Relaxed crystal structures

MgAgBi (F-43m), relaxed in r2SCAN+rVV10:
{"group": "F-43m", "cell": {"a": 6.642}, "sites": [["Mg", "4a", 0, 0, 0], ["Ag", "4c", 0.25, 0.25, 0.25], ["Bi", "4b", 0.5, 0.5, 0.5]]}

LiPdBi (I4mm), relaxed in r2SCAN+rVV10:
{"group": "I4mm", "cell": {"a": 3.594, "c": 8.515}, "sites": [["Bi", "2a", 0, 0, 0], ["Pd", "2a", 0, 0, 0.6569], ["Li", "2a", 0, 0, 0.3199]]}

ThRuBi (F-43m), relaxed in PBE:
{"group": "F-43m", "cell": {"a": 6.808}, "sites": [["Th", "4a", 0, 0, 0], ["Ru", "4c", 0.25, 0.25, 0.25], ["Bi", "4b", 0.5, 0.5, 0.5]]}

YRhBi (F-43m), relaxed in PBE:
{"group": "F-43m", "cell": {"a": 6.673}, "sites": [["Y", "4a", 0, 0, 0], ["Rh", "4c", 0.25, 0.25, 0.25], ["Bi", "4b", 0.5, 0.5, 0.5]]}

LaRhBi (F-43m), relaxed in PBE:
{"group": "F-43m", "cell": {"a": 6.891}, "sites": [["La", "4a", 0, 0, 0], ["Rh", "4c", 0.25, 0.25, 0.25], ["Bi", "4b", 0.5, 0.5, 0.5]]}

LaRhBi (F-43m), relaxed in r2SCAN+rVV10:
{"group": "F-43m", "cell": {"a": 6.824}, "sites": [["La", "4a", 0, 0, 0], ["Rh", "4c", 0.25, 0.25, 0.25], ["Bi", "4b", 0.5, 0.5, 0.5]]}

AcRhBi (F-43m), relaxed in r2SCAN+rVV10:
{"group": "F-43m", "cell": {"a": 6.996}, "sites": [["Ac", "4a", 0, 0, 0], ["Rh", "4c", 0.25, 0.25, 0.25], ["Bi", "4b", 0.5, 0.5, 0.5]]}

ThPtBi (F-43m), relaxed in PBE:
{"group": "F-43m", "cell": {"a": 6.943}, "sites": [["Th", "4a", 0, 0, 0], ["Pt", "4c", 0.25, 0.25, 0.25], ["Bi", "4b", 0.5, 0.5, 0.5]]}

CaPdBi (F-43m), relaxed in PBE:
{"group": "F-43m", "cell": {"a": 6.814}, "sites": [["Ca", "4a", 0, 0, 0], ["Pd", "4c", 0.25, 0.25, 0.25], ["Bi", "4b", 0.5, 0.5, 0.5]]}

YIrBi (F-43m), relaxed in r2SCAN+rVV10:
{"group": "F-43m", "cell": {"a": 6.632}, "sites": [["Y", "4a", 0, 0, 0], ["Ir", "4c", 0.25, 0.25, 0.25], ["Bi", "4b", 0.5, 0.5, 0.5]]}
